Relaxed structures: Hf3Si2 on Cd2SeTe(001)

The contact is strained to fit the semiconductor's face, in one or more orientations, and the learned potential PET-MAD chose the terminations. DFT then relaxed each cell, with the semiconductor's middle held.

A periodic cell with two interfaces (Cd40Hf56Se27Si32Te22), relaxed in r2SCAN:
177
Lattice="-9.0005 4.5008 0 -4.5002 -9.0015 0 -4.7253 0.9778 44.1749" pbc="T T T"
Cd -6.75 -6.751 0
Cd -11.251 -2.25 0
Cd -6.75 -2.25 0
Cd -2.25 -2.25 0
Cd -6.75 2.25 0
Te -9 -6.751 1.693
Te -4.5 -6.751 1.693
Te -9.001 -2.25 1.693
Te -4.5 -2.25 1.693
Te -9.001 2.25 1.693
Cd -13.501 -4.501 3.385
Cd -9.001 -4.501 3.385
Cd -4.5 -4.501 3.385
Cd -9.001 0 3.385
Cd -4.5 0 3.385
Se -11.251 -4.501 4.854
Se -6.75 -4.501 4.854
Se -11.251 0 4.854
Se -6.75 0 4.854
Se -2.25 0 4.854
Cd -6.75 -6.751 6.324
Cd -11.251 -2.25 6.324
Cd -6.75 -2.25 6.324
Cd -2.25 -2.25 6.324
Cd -6.75 2.25 6.324
Te -8.999 -6.916 7.951
Te -4.521 -2.189 8.033
Te -8.988 2.053 8.045
Te -4.477 -6.697 8.12
Te -8.997 -2.132 8.13
Cd -8.947 -4.547 9.414
Cd -13.631 -4.628 9.545
Cd -4.423 -4.415 9.759
Cd -4.183 -0.023 9.869
Cd -9.098 0.021 10.242
Se -1.985 0.248 11.367
Se -11.599 1.118 11.369
Se -6.312 -0.286 11.517
Se -8.705 -5.99 11.638
Te -10.512 -2.286 12.179
Te -8.27 2.5 12.199
Se -5.965 -4.328 12.464
Hf -6.571 -6.946 13.369
Hf -12.469 -0.397 13.409
Hf -8.645 -0.285 13.351
Hf -5.701 1.786 13.421
Hf -11.02 2.83 13.366
Hf -12.414 -3.995 13.519
Hf -8.579 -4.039 13.475
Hf -5.628 -1.793 13.491
Si -10.56 -5.008 15.148
Si -10.546 0.636 15.124
Si -8.329 -6.141 15.233
Si -14.555 -4.381 15.161
Si -3.782 -2.738 15.194
Si -13.422 -2.164 15.198
Si -7.752 -2.152 15.188
Si -6.635 0.061 15.231
Hf -8.332 2.332 15.23
Hf -6.077 -4.426 15.322
Hf -10.573 -2.179 15.257
Hf -3.836 0.076 15.254
Hf -6.501 -7.024 17.021
Hf -12.388 -4.083 16.975
Hf -8.683 -3.991 17
Hf -5.644 -1.844 17.002
Hf -12.459 -0.346 17
Hf -8.769 -0.263 16.987
Hf -5.739 1.911 17.01
Hf -10.91 2.747 16.971
Si -8.334 -6.103 18.802
Si -10.569 -4.984 18.802
Si -14.505 -4.421 18.793
Hf -6.071 -4.422 18.809
Si -3.806 -2.738 18.8
Si -13.384 -2.18 18.791
Hf -10.573 -2.173 18.796
Si -7.762 -2.163 18.799
Si -6.646 0.068 18.794
Hf -3.824 0.073 18.794
Si -10.573 0.648 18.8
Hf -8.32 2.327 18.792
Hf -6.494 -7.03 20.591
Hf -12.395 -4.075 20.59
Hf -8.671 -3.99 20.598
Hf -5.643 -1.823 20.596
Hf -12.469 -0.35 20.592
Hf -8.75 -0.271 20.597
Hf -5.726 1.898 20.591
Hf -10.918 2.76 20.593
Si -8.325 -6.112 22.38
Si -10.564 -4.996 22.381
Si -14.505 -4.421 22.386
Hf -6.073 -4.428 22.383
Si -13.387 -2.186 22.387
Hf -10.569 -2.176 22.385
Si -7.757 -2.17 22.387
Si -6.636 0.069 22.391
Hf -3.821 0.075 22.389
Si -10.581 0.644 22.385
Si -12.814 1.763 22.387
Hf -8.325 2.328 22.399
Hf -6.509 -7.034 24.203
Hf -12.398 -4.085 24.177
Hf -8.668 -4.011 24.199
Hf -5.64 -1.837 24.191
Hf -12.47 -0.344 24.171
Hf -8.757 -0.278 24.189
Hf -5.701 1.899 24.177
Hf -10.926 2.763 24.214
Hf -6.058 -4.435 25.878
Si -13.357 -2.177 25.937
Hf -10.576 -2.189 25.897
Si -6.624 0.085 25.947
Hf -3.83 0.071 25.943
Hf -8.311 2.32 25.877
Si -8.347 -6.12 26.039
Si -10.575 -5 25.959
Si -14.476 -4.389 26.036
Si -7.75 -2.146 25.993
Si -10.609 0.64 25.985
Si -12.836 1.747 26.018
Hf -8.734 -4.016 27.738
Hf -8.692 -0.209 27.723
Hf -10.98 2.72 27.746
Hf -12.288 -4.028 27.846
Hf -15.378 -2.426 27.762
Hf -5.669 -1.761 27.779
Hf -12.504 -0.447 27.875
Hf -5.809 1.868 27.852
Se -6.206 -4.266 28.68
Se -10.362 -2.01 28.677
Se -8.491 2.454 28.659
Te -3.654 0.217 29.011
Se -13.517 -2.496 29.602
Se -10.19 -5.199 29.701
Se -6.917 -0.32 29.68
Se -11.83 1.262 29.807
Cd -8.185 -3.911 31.075
Cd -9.626 1.05 31.264
Cd -6.952 -1.71 32.237
Te -9.579 -1.109 33.15
Te -13.374 3.14 33.091
Te -8.725 3.203 33.098
Te -14.063 -1.298 33.151
Cd -10.481 -6.05 33.464
Cd -7.762 -5.42 33.501
Cd -13.758 -3.468 34.834
Cd -4.638 0.848 34.782
Cd -13.67 0.944 34.837
Cd -9.293 -3.437 34.878
Cd -9.176 1.049 34.965
Se -15.966 -3.546 36.386
Se -11.527 -3.533 36.372
Se -6.965 -3.512 36.377
Se -11.455 0.983 36.402
Se -6.907 0.967 36.398
Cd -11.476 -5.773 37.851
Cd -15.976 -1.273 37.851
Cd -11.476 -1.273 37.851
Cd -6.975 -1.273 37.851
Cd -11.476 3.228 37.851
Te -9.226 -5.773 39.544
Te -13.726 -1.273 39.544
Te -9.226 -1.273 39.544
Te -13.726 3.228 39.544
Te -9.226 3.228 39.544
Cd -13.726 -3.523 41.235
Cd -9.226 -3.523 41.235
Cd -13.726 0.978 41.235
Cd -9.226 0.978 41.235
Cd -4.725 0.978 41.235
Se -15.976 -3.523 42.705
Se -11.476 -3.523 42.705
Se -6.975 -3.523 42.705
Se -11.476 0.978 42.705
Se -6.975 0.978 42.705
